Relaxed surfaces of CaSr4O5 (C2/m)

Miller indices refer to the conventional cell with roughly a = 11.9 Å, b = 3.6 Å, c = 8.8 Å, beta = 119.5°. A slab's termination, or an adsorbate's site, needn't be the most stable one. Unless it was free, the lattice is the bulk crystal's, which may come from another functional.

A (31-2) slab (5 Ca, 25 O and 20 Sr atoms), relaxed in r2SCAN:
50
Lattice="8.0473 0 0 0.0013 8.0535 0 0 0 25.7162" pbc="T T F"
Sr 1.6 3.179 7.741
O 2.329 0.771 7.845
Sr 4.87 1.59 7.768
O 7.268 2.338 7.833
O 4.026 4.032 7.809
Sr 6.45 4.888 7.773
Sr 3.194 6.463 7.776
O 0.786 5.724 7.853
O 5.695 7.272 7.945
Ca 8.028 8.045 7.95
Sr 2.434 0.794 10.321
O 4.847 1.555 10.278
Sr 7.24 2.405 10.306
O 1.613 3.227 10.276
Sr 4.033 4.059 10.303
O 6.434 4.899 10.284
Sr 0.812 5.65 10.325
O 3.28 6.466 10.345
Ca 5.619 7.245 10.312
O 7.983 8.03 10.281
Sr 4.829 1.586 12.84
O 5.566 7.23 12.787
O 2.435 0.743 12.864
O 7.25 2.421 12.858
Sr 1.623 3.257 12.876
O 4.017 4.1 12.852
Sr 6.437 4.863 12.854
O 0.887 5.666 12.929
Ca 3.227 6.448 12.858
Sr 0.016 8.034 12.863
Sr 2.419 0.784 15.414
O 4.839 1.616 15.44
Sr 7.259 2.438 15.41
O 1.604 3.288 15.439
Sr 4.018 4.049 15.396
O 6.518 4.866 15.435
Ca 0.834 5.651 15.404
O 3.173 6.43 15.371
Sr 5.641 7.247 15.391
O 0.019 7.997 15.432
Ca 6.472 4.851 17.766
O 0.758 5.624 17.771
O 2.426 0.811 17.907
O 7.231 2.505 17.883
Sr 1.582 3.253 17.948
O 4.123 4.072 17.871
Sr 3.259 6.434 17.941
O 5.668 7.172 17.863
Sr 0.003 8.008 17.943
Sr 4.852 1.664 17.976

A (101) slab (5 Ca, 25 O and 20 Sr atoms), relaxed in r2SCAN:
50
Lattice="3.5965 0 0 0 18.0107 0 0 0 25.7231" pbc="T T F"
Sr 1.798 1.794 7.755
O 0 3.602 7.826
Sr 1.798 5.445 7.794
Sr 1.798 9.046 7.788
Sr 1.798 16.152 7.764
O 0 17.98 7.819
O 0 7.247 7.907
O 0 10.914 7.863
Ca 1.798 12.602 7.91
O 0 14.3 7.867
Sr 0 0.019 10.332
O 1.798 1.824 10.335
Sr 0 3.61 10.319
O 1.798 5.502 10.275
Ca 0 7.213 10.276
O 1.798 8.925 10.273
Sr 0 10.797 10.316
O 1.798 12.595 10.282
Sr 0 14.399 10.328
O 1.798 16.199 10.298
O 0 3.508 12.85
Sr 1.798 5.397 12.814
O 0 7.186 12.765
Sr 1.798 8.983 12.812
O 0 0.107 12.873
Ca 1.798 1.807 12.862
O 0 10.813 12.862
Sr 1.798 12.642 12.911
Sr 1.798 16.228 12.909
O 0 14.439 12.958
Sr 0 0.004 15.404
O 1.798 1.791 15.388
Sr 0 3.596 15.391
O 1.798 5.427 15.425
Sr 0 7.227 15.395
O 1.798 9.031 15.441
Sr 0 10.829 15.407
Ca 0 14.412 15.447
O 1.798 16.123 15.448
O 1.798 12.701 15.45
Ca 1.798 9.024 17.813
O 0 14.378 17.817
O 0 0.013 17.897
O 0 3.645 17.904
O 0 7.326 17.856
O 0 10.711 17.86
Sr 1.798 12.58 17.935
Sr 1.798 16.181 17.929
Sr 1.798 1.821 17.968
Sr 1.798 5.473 17.959
